Relaxed structures: amorphous SiO2/HfO2 with an oxide layer of 75% Zr and 25% Te

Each slab has the added oxide between SiO2 below and HfO2 above. Learned potentials melted, quenched and relaxed it. DFT then relaxed only its middle, for up to 12 steps.

A slab (Hf24O112Si24Te2Zr6), relaxed in r2SCAN:
168
Lattice="10.5 0 0 0 10.5 0 0 0 30" pbc="T T F"
O 8.393 4.509 5.384
O 8.244 7.063 5.374
O 7.973 9.884 5.458
O 0.347 5.81 5.595
O 7.394 2.097 5.726
O 5.726 4.216 5.859
O 3.001 4.612 5.888
Si 9.213 5.822 5.91
O 9.852 1.128 6.062
Si 8.248 0.815 6.234
Si 7.237 3.66 6.162
Si 8.273 8.459 6.215
O 0.649 3.451 6.305
Si 1.443 4.853 6.398
O 4.195 2.248 6.495
Si 4.308 3.884 6.582
O 9.821 8.393 6.652
Si 0.405 1.994 6.942
O 1.873 1.411 7.193
O 9.158 5.789 7.537
O 1.326 9.439 7.462
Si 3.43 1.327 7.582
O 7.431 8.527 7.63
O 3.8 10.243 7.687
O 7.784 0.582 7.788
O 7.485 3.846 7.775
O 1.698 5.361 7.929
Si 0.031 8.687 8.055
O 4.382 4.26 8.186
O 3.086 7.684 8.249
O 10.147 2.132 8.337
Si 2.68 9.255 8.31
Si 8.338 4.94 8.633
Si 7.905 9.722 8.669
Si 1.965 6.646 8.868
O 0.535 7.417 8.925
O 9.495 9.501 8.999
O 3.798 1.893 9.055
Si 4.026 3.448 9.589
O 7.584 5.976 9.596
O 9.309 4.132 9.66
Si 9.771 2.596 9.8
O 6.783 9.845 9.816
O 2.574 9.62 9.887
O 2.303 6.198 10.348
O 2.664 3.639 10.438
O 8.622 1.666 10.462
O 5.164 3.973 10.626
O 0.516 2.297 10.731
Si 7.637 6.417 11.16
O 8.145 7.989 11.175
Si 6.213 10.496 11.16
O 6.276 1.6 11.387
Si 3.255 9.414 11.351
O 4.731 10.092 11.5
Si 1.596 3.155 11.551
O 6.115 6.264 11.654
O 3.622 7.905 11.696
Si 7.839 1.654 11.875
Si 2.756 6.555 11.874
Si 5.254 4.908 11.987
O 8.649 5.603 12.118
Te 9.389 9.107 12.152
O 7.662 10.404 12.207
O 0.852 4.361 12.289
O 2.143 9.995 12.336
O 3.755 5.395 12.396
O 2.155 2.096 12.635
O 1.501 6.885 12.812
O 8.344 2.495 13.068
O 5.981 4.156 13.188
Zr 10.337 5.788 13.198
Si 1.641 0.688 13.32
O 0.018 0.483 13.504
O 9.518 7.947 13.539
Zr 7.582 3.917 14.493
O 2.455 0.647 14.687
O 9.6 4.806 14.722
Te 4.227 2.474 14.949
O 7.923 10.314 15.293
O 3.356 4.072 15.418
Zr 9.591 0.778 15.488
O 6.038 2.733 15.505
O 8.66 2.664 15.776
O 7.202 4.935 16.134
O 0.575 9.864 16.096
O 0.663 2.177 16.221
O 1.046 5.927 16.282
O 3.795 1.682 16.591
Hf 10.272 3.958 16.567
O 5.464 9.087 16.627
Hf 2.057 0.658 16.744
O 3.573 6.982 16.687
Zr 1.042 7.928 16.929
Zr 2.934 5.112 17.13
Hf 7.052 10.274 17.102
O 2.832 9.293 17.204
Si 4.193 8.38 17.292
Zr 6.736 3.536 17.463
O 9.09 0.533 17.552
O 9.754 8.002 17.61
O 6.49 1.474 17.917
O 4.757 4.113 17.887
O 1.233 4.129 18.042
O 8.985 3.764 18.104
O 1.426 0.878 18.74
O 1.367 7.55 18.922
O 4.536 8.009 18.858
O 7.114 9.541 18.968
O 4.442 0.381 19.248
O 3.052 5.441 19.202
O 7.971 6.971 19.226
Hf 9.88 1.012 19.276
O 6.748 4.283 19.445
Hf 9.785 7.571 19.556
Hf 4.666 4.256 19.948
Hf 6.292 0.694 20.031
O 8.13 1.831 19.981
Hf 6.366 7.759 19.984
O 2.826 2.95 20.149
Hf 8.599 3.917 20.103
Hf 1.44 4.407 20.062
Hf 2.917 0.825 20.22
O 9.95 9.767 20.246
O 10.049 5.512 20.257
Hf 3.022 7.572 20.296
O 0.06 2.72 20.45
O 5.312 2.424 20.647
O 4.971 6.238 20.616
O 2.433 9.434 20.683
O 5.839 9.374 21.115
O 1.83 6.244 21.206
O 7.108 6.925 21.73
O 9.511 7.811 21.78
O 8.882 3.795 22.112
O 3.748 4.239 22.219
O 6.378 0.858 22.328
O 6.276 4.305 22.338
O 3.815 7.709 22.343
Hf 10.173 9.769 22.293
O 3.765 0.86 22.379
O 9.085 0.962 22.357
Hf 0.324 6.328 22.544
O 0.993 4.332 22.562
Hf 5.255 2.586 22.715
Hf 5.361 6.119 22.745
Hf 10.423 2.53 22.822
O 1.065 0.673 22.886
O 1.087 8.277 23.092
Hf 5.162 9.799 23.057
Hf 7.936 7.541 23.416
O 5.961 8.067 23.546
Hf 7.847 4.233 23.74
O 9.24 5.965 23.752
Hf 7.715 0.919 23.893
Hf 2.541 4.335 23.864
O 8.675 9.44 23.855
Hf 2.641 1.055 24.025
Hf 2.781 7.682 24.001
O 6.609 2.672 24.223
O 6.81 5.907 24.242
O 3.888 2.656 24.255
O 3.966 5.947 24.264
O 1.512 6.09 24.306
O 9.084 2.589 24.374
O 1.41 2.665 24.427
O 3.342 9.637 24.45
O 6.099 10.476 24.632

A slab (Hf24O112Si24Te2Zr6), relaxed in r2SCAN:
168
Lattice="10.5 0 0 0 10.5 0 0 0 29" pbc="T T F"
O 4.413 2.258 5.024
O 3.94 5.146 5.074
O 2.058 3.404 5.213
O 4.41 7.723 5.328
O 5.436 10.142 5.415
O 2.868 0.084 5.485
O 1.858 6.798 5.483
O 9.622 7.086 5.532
Si 3.628 3.621 5.558
O 0.536 1.276 5.721
O 7.02 7.79 5.69
Si 4.308 0.776 5.772
Si 3.434 6.524 5.81
O 0.703 9.109 5.902
Si 5.616 8.594 5.979
Si 0.883 2.815 6.142
O 10.113 3.799 6.053
O 7.891 5.193 6.163
Si 0.564 7.515 6.16
Si 1.424 10.497 6.221
Si 8.194 6.815 6.283
Si 8.693 3.921 6.827
O 8.135 2.381 6.875
O 3.928 3.719 7.147
O 4.317 1.161 7.364
O 3.536 6.479 7.42
O 5.439 8.671 7.596
O 1.507 2.741 7.658
O 1.609 0.13 7.843
O 0.491 7.145 7.756
O 6.822 0.281 7.892
O 8.406 7.182 7.864
Si 4.563 2.6 8.101
Si 7.302 1.797 8.159
O 6.127 2.892 8.199
O 8.848 4.271 8.387
Si 1.221 1.483 8.645
O 10.117 1.45 8.721
Si 6.03 9.64 8.746
Si 9.74 7.282 8.803
Si 3.429 6.503 9.012
O 2.344 5.318 9.445
O 3.927 2.973 9.555
O 7.905 1.764 9.708
O 4.666 5.645 9.718
O 3.232 8.006 9.656
O 9.954 5.976 9.82
O 6.548 8.456 9.753
Si 9.157 4.58 9.918
O 5.413 0.003 10.018
O 9.399 8.398 9.998
O 1.854 1.434 10.109
Si 3.585 4.452 10.137
Si 9.449 1.723 10.153
O 9.939 3.258 10.657
O 7.813 4.627 10.791
Si 6.021 9.326 11.055
O 10.101 0.608 11.153
Si 3.167 8.474 11.248
Si 1.273 0.657 11.428
Si 8.617 8.334 11.505
O 2.092 9.721 11.504
O 3.306 4.392 11.72
O 7.717 6.999 11.713
O 4.672 8.863 11.823
O 7.457 9.528 11.803
O 2.797 7.099 11.971
Si 7.798 5.454 12.198
O 1.312 1.689 12.659
Si 2.874 5.651 12.705
O 9.666 8.3 12.744
O 9.269 5.217 12.918
O 1.271 5.361 12.965
Hf 0.273 3.443 13.15
O 6.557 5.049 13.094
O 3.877 5.62 13.92
Zr 10.489 6.755 13.87
O 9.285 2.802 14.17
O 1.518 7.882 14.289
O 1.353 3.488 14.727
Hf 5.479 4.698 14.704
Te 10.284 10.419 14.678
O 6.518 2.87 14.87
O 8.518 0.358 14.973
Te 5.097 1.375 15.126
O 4.087 3.041 15.33
Zr 8.271 2.298 15.818
O 0.078 6.282 15.848
O 0.315 1.272 15.944
O 6.548 5.537 16.026
O 10.434 9.227 16.118
O 3.505 0.748 16.169
Zr 2.11 2.485 16.18
O 6.499 0.927 16.344
Zr 1.701 7.599 16.256
O 3.217 6.402 16.368
O 8.704 3.874 17.338
O 1.761 3.919 17.573
O 8.657 1.357 17.776
O 1.86 9.145 17.755
O 5.001 4.155 17.859
O 1.667 1.328 18.007
Hf 6.751 5.412 18.022
Hf 10.201 5.38 18.017
O 8.56 6.514 17.991
O 5.127 9.409 17.96
O 8.517 9.399 18.011
Zr 3.429 5.459 18.147
O 1.404 6.541 18.107
O 5.162 6.66 18.104
Hf 10.304 10.455 18.057
Zr 3.448 0.081 18.348
Hf 6.81 0.069 18.324
O 5.06 1.404 18.297
Hf 8.642 2.693 19.377
O 6.958 3.874 19.438
O 10.341 3.911 19.439
Hf 1.605 2.738 19.499
Hf 5.072 2.902 19.519
Hf 8.564 7.941 19.499
Hf 5.132 8.035 19.537
Hf 1.624 7.977 19.56
O 10.435 9.13 19.558
O 3.262 3.91 19.695
O 10.31 1.331 19.832
O 6.835 9.138 19.821
O 3.344 9.151 19.825
O 7.027 1.349 19.919
O 3.317 6.621 19.907
O 6.882 6.611 19.933
O 10.263 6.587 19.923
O 3.243 1.377 19.996
O 1.593 2.51 21.601
O 5.094 2.508 21.599
O 8.594 2.507 21.599
O 1.593 7.761 21.609
O 5.092 7.758 21.604
O 8.598 7.757 21.607
O 1.595 5.234 21.801
O 5.094 5.234 21.8
O 8.597 5.232 21.799
O 1.595 10.483 21.798
O 5.096 10.482 21.796
O 8.599 10.481 21.799
Hf 3.346 1.097 22.084
Hf 6.848 1.095 22.083
Hf 10.347 1.097 22.086
Hf 3.345 6.349 22.092
Hf 6.846 6.346 22.09
Hf 10.345 6.348 22.093
Hf 1.594 3.761 23.187
Hf 5.095 3.758 23.185
Hf 8.595 3.758 23.185
Hf 1.595 9.013 23.191
Hf 5.096 9.011 23.188
Hf 8.598 9.011 23.19
O 3.347 2.466 23.555
O 6.845 2.466 23.553
O 10.342 2.465 23.558
O 3.344 4.907 23.615
O 6.845 4.907 23.613
O 10.345 4.906 23.615
O 3.351 7.717 23.564
O 6.843 7.718 23.558
O 10.343 7.715 23.567
O 3.345 10.159 23.611
O 6.847 10.159 23.61
O 10.348 10.157 23.614

A slab (Hf24O112Si24Te2Zr6), relaxed in r2SCAN:
168
Lattice="10.5 0 0 0 10.5 0 0 0 29" pbc="T T F"
O 0.461 9.756 5.096
O 0.655 1.933 5.201
O 9.621 7.134 5.291
O 3.019 0.403 5.529
O 9.746 4.379 5.595
Si 1.363 0.512 5.705
Si 9.87 8.713 5.79
O 8.379 9.39 5.779
Si 10.28 2.947 6.186
Si 9.252 5.818 6.239
O 5.738 10.232 6.208
O 7.651 5.815 6.644
O 3.642 8.702 6.647
Si 4.124 10.233 6.586
O 8.962 2.128 6.724
O 4.944 6.432 6.722
Si 7.14 9.61 6.836
O 2.16 6.698 7.185
O 0.056 8.493 7.242
O 1.25 0.537 7.322
Si 6.43 6.566 7.437
Si 3.674 7.267 7.357
O 0.745 3.134 7.502
O 6.796 8.162 7.5
O 10.139 5.967 7.595
Si 0.728 7.141 7.838
O 7.773 0.113 7.95
O 4.055 0.388 8.08
Si 8.644 1.46 8.176
Si 0.999 1.764 8.358
O 10.075 1.273 8.948
O 6.143 5.999 8.959
O 3.961 7.389 8.953
O 7.92 2.385 9.343
O 2.227 1.858 9.365
O 0.802 7.245 9.433
Si 3.324 0.657 9.496
Si 5.216 6.951 9.888
O 2.579 9.848 10.09
O 6.061 8.252 10.395
O 4.414 1.165 10.523
Si 8.023 2.293 10.982
Si 0.855 6.792 10.961
O 4.631 6.066 11.118
O 1.351 5.272 11.211
O 0.206 9.732 11.259
Si 1.78 9.439 11.443
O 8.989 1.113 11.473
O 6.557 2.018 11.544
O 1.95 7.813 11.629
Si 5.294 1.107 11.848
O 8.494 3.602 11.841
O 9.947 7.032 11.765
Si 6.633 8.8 11.834
O 8.187 9.2 11.953
O 5.715 10.082 12.215
Si 9.444 10.234 12.157
Si 1.531 4.669 12.741
Te 4.228 6.849 12.825
O 6.314 7.547 12.81
O 2.384 10.122 12.764
O 1.571 3.146 13.032
O 4.516 1.76 13.092
O 2.968 5.317 13.298
Si 9.734 6.555 13.306
Si 8.365 3.948 13.429
O 8.356 5.638 13.377
O 0.478 5.602 13.625
O 9.944 10.405 13.701
O 5.234 5.613 13.828
Te 1.453 0.802 14.164
O 7.011 3.665 14.243
O 9.582 3.427 14.347
O 9.433 7.641 14.466
Si 4.63 1.562 14.679
Zr 6.848 6.542 14.784
O 3.38 0.586 15.119
O 6.051 0.806 15.057
O 3.483 7.143 15.175
O 6.593 8.447 15.162
O 1.329 9.683 15.272
O 4.584 3.053 15.392
Zr 3.6 5.003 15.38
Si 6.483 9.899 15.852
Zr 10.021 8.867 16.009
O 0.957 1.745 16.053
O 1.585 4.778 16.069
O 7.99 5.556 16.137
Zr 10.376 3.432 16.156
O 5.399 5.598 16.213
Zr 3.056 8.801 16.164
Zr 6.67 3.676 16.259
O 8.046 10.146 16.344
O 8.364 2.659 16.717
O 1.212 7.778 16.726
O 5.093 9.725 16.73
O 3.38 4.97 17.747
O 9.427 7.787 17.657
O 10.252 10.254 17.707
O 5.96 2.449 17.769
O 10.159 5.046 17.822
Hf 1.567 6.012 17.829
O 3.423 7.509 17.884
O 2.904 10.084 17.867
Hf 8.514 0.918 18.049
O 3.115 2.115 18.058
O 10.302 2.351 18.131
O 6.683 4.833 18.126
O 6.635 7.465 18.117
Hf 8.329 6.113 18.229
Hf 4.747 0.759 18.273
Hf 1.39 0.986 18.3
Hf 5.017 6.128 18.373
O 6.683 0.146 18.457
Hf 10.127 8.724 19.439
Hf 3.199 3.507 19.515
O 1.504 4.665 19.506
Hf 3.034 8.709 19.531
Hf 6.602 3.386 19.555
Hf 10.192 3.691 19.605
Hf 6.695 8.889 19.558
O 1.331 7.315 19.693
O 4.747 9.826 19.71
O 1.308 9.923 19.739
O 8.559 9.91 19.655
O 8.285 2.109 19.822
O 4.881 4.635 19.808
O 8.449 4.672 19.757
O 1.424 2.136 20.015
O 4.885 2.054 20.007
O 4.829 7.337 20.017
O 8.45 7.353 19.979
O 3.125 3.222 21.626
O 6.627 3.223 21.626
O 10.128 3.22 21.629
O 3.128 8.472 21.624
O 6.631 8.473 21.623
O 10.13 8.473 21.622
O 3.127 0.695 21.819
O 6.63 0.697 21.82
O 10.127 0.694 21.822
O 3.128 5.945 21.822
O 6.626 5.945 21.821
O 10.125 5.945 21.823
Hf 1.377 1.809 22.11
Hf 4.878 1.81 22.108
Hf 8.379 1.81 22.112
Hf 1.377 7.059 22.106
Hf 4.877 7.06 22.108
Hf 8.375 7.059 22.109
Hf 3.127 4.472 23.211
Hf 6.625 4.473 23.211
Hf 10.126 4.473 23.212
Hf 3.127 9.723 23.208
Hf 6.628 9.723 23.208
Hf 10.127 9.72 23.21
O 1.378 0.368 23.636
O 4.877 0.369 23.633
O 8.377 0.369 23.638
O 1.377 3.177 23.583
O 4.877 3.176 23.581
O 8.378 3.178 23.583
O 1.377 5.618 23.634
O 4.877 5.619 23.635
O 8.373 5.619 23.637
O 1.377 8.427 23.578
O 4.88 8.429 23.579
O 8.377 8.428 23.58

A slab (Hf24O112Si24Te2Zr6), relaxed in r2SCAN:
168
Lattice="10.5 0 0 0 10.5 0 0 0 30" pbc="T T F"
O 3.448 8.718 5.466
O 0.634 7.739 5.62
O 6.03 9.548 5.595
O 8.596 8.468 5.954
O 4.009 0.845 6.062
O 7.993 0.663 6.227
Si 2.166 7.961 6.191
Si 4.506 9.771 6.177
O 9.42 3.087 6.345
O 9.349 5.873 6.437
O 2.666 6.396 6.418
Si 7.485 9.611 6.368
O 3.148 3.468 6.529
Si 9.773 7.464 6.51
O 10.472 0.589 6.611
Si 9.185 1.55 6.905
Si 3.411 1.947 7.124
Si 2.521 4.906 7.126
Si 9.834 4.478 7.151
O 0.948 4.583 7.299
O 1.863 9.152 7.306
Si 1.078 0.036 7.667
O 2.069 1.305 7.783
O 4.611 9.432 7.774
O 7.209 9.273 7.931
O 10.144 7.732 8.087
O 4.399 2.02 8.422
O 8.902 1.745 8.505
O 3.348 5.159 8.483
O 9.188 4.302 8.639
Si 5.838 8.989 8.729
O 0.243 10.16 9.007
O 5.655 7.423 9.117
Si 8.358 3.011 9.351
Si 10.197 8.668 9.388
O 6.742 2.627 9.48
O 5.99 10.437 9.544
Si 5.487 1.517 9.556
Si 3.218 5.183 10.184
O 8.771 8.428 10.163
O 0.783 8.025 10.377
O 1.686 5.622 10.562
Si 5.406 7.343 10.738
O 8.915 3.273 10.839
O 4.232 6.273 10.857
O 4.779 1.296 11.021
O 3.56 3.896 11.13
O 9.601 6.045 11.244
O 4.867 8.804 11.198
Si 0.791 6.72 11.334
O 6.87 6.938 11.339
Si 8.41 7.439 11.417
Si 5.091 10.355 11.814
Si 9.289 4.404 11.92
O 6.641 10.346 12.29
Si 3.418 3.677 12.788
O 0.006 3.99 12.83
O 7.959 4.673 12.774
O 1.011 7.295 12.785
O 8.836 8.07 12.773
O 1.408 10.427 12.809
O 2.774 2.217 12.994
O 4.051 10.418 13.053
O 2.465 4.854 13.385
Zr 10.453 9.199 13.41
Si 2.664 0.674 13.51
O 4.812 3.82 13.684
O 8.98 0.113 13.818
Te 7.185 0.532 14.054
Si 8.071 4.912 14.389
Te 3.14 6.872 14.599
Zr 0.8 4.455 14.681
O 9.374 5.837 14.653
O 6.611 5.49 14.764
O 6.463 9.487 14.847
O 2.526 0.569 15.124
Si 5.311 4.547 15.083
O 8.349 3.532 15.207
O 0.517 8.846 15.176
O 1.495 6.275 15.323
O 2.06 3.275 15.537
O 4.155 5.588 15.611
O 3.313 8.216 15.887
O 7.53 0.887 16.28
O 5.729 3.554 16.303
Hf 10.051 6.793 16.401
O 8.501 7.987 16.497
Zr 1.921 9.527 16.62
O 10.487 4.76 16.778
Zr 6.998 9.139 16.797
Zr 2.516 2.015 16.934
Hf 7.639 2.695 16.886
O 0.861 0.824 17.078
O 3.735 0.436 17.369
O 0.808 7.962 17.37
O 5.858 7.944 17.837
O 9.123 2.578 18.369
O 3.897 2.764 18.485
O 6.947 5.366 18.451
O 9.438 6.361 18.538
O 1.314 2.768 18.645
O 6.87 10.264 18.561
O 6.491 2.557 18.675
Hf 0.064 4.532 18.837
O 9.483 9.714 18.83
Hf 5.083 0.88 18.913
Zr 5.278 4.418 18.938
O 1.406 6.064 18.939
O 1.59 9.697 18.854
Hf 0.041 0.937 18.994
O 4.382 6.296 18.964
Si 5.069 7.834 19.322
Hf 0.072 8 19.251
O 4.514 9.431 19.251
Hf 7.867 6.109 20.072
Hf 7.902 9.796 20.236
Hf 2.583 2.728 20.3
Hf 7.833 2.669 20.275
O 9.03 4.401 20.256
O 3.734 1.002 20.428
Hf 2.746 6.08 20.363
O 6.354 7.763 20.427
Hf 2.816 9.626 20.41
O 9.004 1.026 20.477
O 3.808 4.342 20.489
O 8.88 7.917 20.473
O 3.795 7.81 20.646
O 6.44 0.93 20.745
O 1.189 1.004 20.695
O 1.214 4.313 20.737
O 6.452 4.363 20.712
O 1.29 7.955 20.812
O 2.335 2.663 22.394
O 7.584 2.653 22.395
O 2.337 6.151 22.389
O 7.586 6.155 22.392
O 7.587 9.649 22.394
O 2.337 9.654 22.393
O 5.059 2.652 22.587
O 10.307 2.657 22.585
O 5.061 6.152 22.585
O 10.31 6.155 22.582
O 5.061 9.651 22.585
O 10.312 9.658 22.587
Hf 0.925 0.908 22.878
Hf 6.176 0.902 22.878
Hf 0.928 4.406 22.875
Hf 6.176 4.404 22.877
Hf 0.928 7.904 22.873
Hf 6.179 7.902 22.878
Hf 3.591 2.654 23.976
Hf 8.841 2.654 23.978
Hf 3.592 6.152 23.973
Hf 8.844 6.153 23.975
Hf 3.592 9.651 23.975
Hf 8.842 9.652 23.976
O 2.298 0.909 24.347
O 7.548 0.903 24.348
O 7.551 4.407 24.348
O 2.3 7.903 24.345
O 4.738 0.9 24.4
O 9.989 0.905 24.403
O 2.3 4.41 24.351
O 4.741 4.402 24.401
O 9.992 4.404 24.401
O 4.741 7.902 24.401
O 7.551 7.904 24.351
O 9.992 7.903 24.397

A slab (Hf24O112Si24Te2Zr6), relaxed in r2SCAN:
168
Lattice="10.5 0 0 0 10.5 0 0 0 29" pbc="T T F"
O 6.463 9.793 5.047
O 0.962 0.732 5.101
O 8.982 10.395 5.108
O 3.79 0.089 5.329
O 9.45 2.54 5.349
O 8.366 7.775 5.285
O 7.145 3.904 5.428
Si 7.912 9.303 5.626
Si 9.97 1.032 5.708
O 9.337 5.275 5.658
O 4.889 5.607 5.731
O 4.597 8.189 5.775
Si 5.062 9.721 5.885
Si 2.286 0.317 5.965
O 4.737 3.018 5.971
Si 8.681 3.822 5.996
Si 5.747 4.28 6.163
Si 9.066 6.73 6.34
Si 4.341 6.861 6.636
O 0.046 7.358 6.67
O 1.889 9.407 6.676
O 2.49 1.681 6.838
O 2.732 6.909 6.981
Si 3.699 2.698 7.161
Si 1.471 7.931 7.234
O 9.979 0.842 7.324
O 7.829 9.237 7.26
O 5.452 10.163 7.424
O 8.748 3.639 7.616
O 8.011 6.479 7.599
O 3.157 4.156 7.701
O 6.177 4.528 7.713
O 5.326 6.929 7.946
O 0.675 4.201 8.34
Si 6.609 5.971 8.32
Si 6.807 9.943 8.314
O 4.516 2.015 8.38
O 7.679 0.755 8.754
Si 9.313 0.786 8.8
O 1.21 8.094 8.791
Si 9.744 3.665 8.871
Si 2.155 4.229 8.97
O 9.761 2.175 9.53
O 9.834 9.936 9.543
O 6.417 9.189 9.656
O 2.502 2.884 9.83
O 9.301 4.774 9.938
O 2.323 5.519 9.938
O 6.831 5.998 9.877
Si 0.261 8.67 9.947
Si 4.037 2.315 9.986
O 9.873 7.412 10.485
O 4.112 8.499 10.69
O 4.929 3.437 10.762
Si 9.676 5.891 11.033
Si 5.657 8.877 11.031
O 1.353 9.182 11.003
O 3.968 1.125 11.103
Si 6.846 6.265 11.458
Si 2.103 5.648 11.565
Si 2.744 8.618 11.61
O 0.505 5.394 11.832
O 6.631 7.83 11.778
O 8.345 5.898 11.973
O 5.567 5.572 12.07
O 2.439 7.12 12.11
Si 4.684 4.229 12.192
O 5.656 10.049 12.171
O 3.086 4.586 12.261
Si 4.23 0.359 12.543
O 3.061 9.751 12.689
O 5.139 3.588 13.566
O 4.589 0.798 14.035
O 1.983 1.446 14.182
Te 0.569 2.634 14.178
O 4.698 8.011 14.188
Zr 6.16 9.337 14.473
O 7.672 0.219 14.635
O 7.5 5.435 14.55
O 1.468 4.169 14.671
Te 8.852 6.7 14.675
O 7.628 8.058 15.072
Zr 6.031 4.226 15.306
O 7.461 2.961 15.694
Zr 3.316 0.999 15.798
O 10.143 2.127 15.795
O 2.314 6.383 15.79
Zr 3.527 7.916 15.797
O 2.575 9.675 15.825
Zr 8.121 1.265 16.159
O 4.639 2.886 16.175
O 4.828 5.711 16.163
O 5.242 9.67 16.182
Hf 2.858 4.515 16.257
O 9.593 6.186 16.271
O 2.145 2.538 16.623
O 6.647 0.967 17.736
O 1.405 4.616 17.734
Hf 0.431 2.624 17.837
O 6.489 4.349 17.82
O 9.281 0.772 17.878
O 4.024 0.857 17.934
O 3.974 7.862 17.899
O 6.447 7.833 18.019
O 1.251 7.922 18.005
O 1.272 0.691 18.053
O 9.469 4.171 18.067
O 3.924 4.385 18.146
O 9.247 8.025 18.1
Zr 10.475 6.205 18.159
Hf 5.401 9.613 18.248
Hf 5.275 2.646 18.252
Hf 5.363 6.086 18.272
Hf 0.131 9.574 18.496
Hf 2.685 0.852 19.538
Hf 8.015 0.944 19.537
Hf 8.025 4.276 19.454
Hf 2.663 7.848 19.529
Hf 7.878 7.844 19.52
O 1.57 2.682 19.557
Hf 2.58 4.443 19.623
O 6.789 2.614 19.667
O 6.845 6.02 19.69
O 6.854 9.699 19.661
O 1.506 6.135 19.769
O 9.326 6.113 19.888
O 1.575 9.577 19.929
O 4.105 9.611 19.897
O 4.094 2.546 19.957
O 9.323 2.524 19.996
O 4.094 6.172 19.952
O 9.355 9.707 20.037
O 2.947 0.861 21.647
O 8.2 0.867 21.633
O 8.2 4.363 21.633
O 2.95 7.849 21.646
O 8.202 7.861 21.63
O 2.948 4.351 21.654
O 0.225 0.863 21.842
O 5.471 0.863 21.83
O 0.225 4.361 21.845
O 5.473 4.361 21.836
O 0.228 7.864 21.837
O 5.474 7.859 21.827
Hf 4.353 2.611 22.132
Hf 9.609 2.613 22.125
Hf 4.355 6.109 22.131
Hf 9.611 6.113 22.121
Hf 4.357 9.609 22.124
Hf 9.612 9.613 22.122
Hf 1.693 0.859 23.233
Hf 6.941 0.864 23.215
Hf 1.691 4.358 23.238
Hf 6.944 4.364 23.218
Hf 1.692 7.858 23.231
Hf 6.943 7.863 23.213
O 2.984 2.603 23.611
O 8.231 2.617 23.59
O 2.983 6.108 23.606
O 8.232 6.117 23.585
O 2.984 9.604 23.595
O 5.792 9.613 23.645
O 8.231 9.614 23.583
O 0.54 2.61 23.662
O 5.792 2.613 23.652
O 0.54 6.113 23.658
O 5.793 6.116 23.652
O 0.541 9.611 23.659
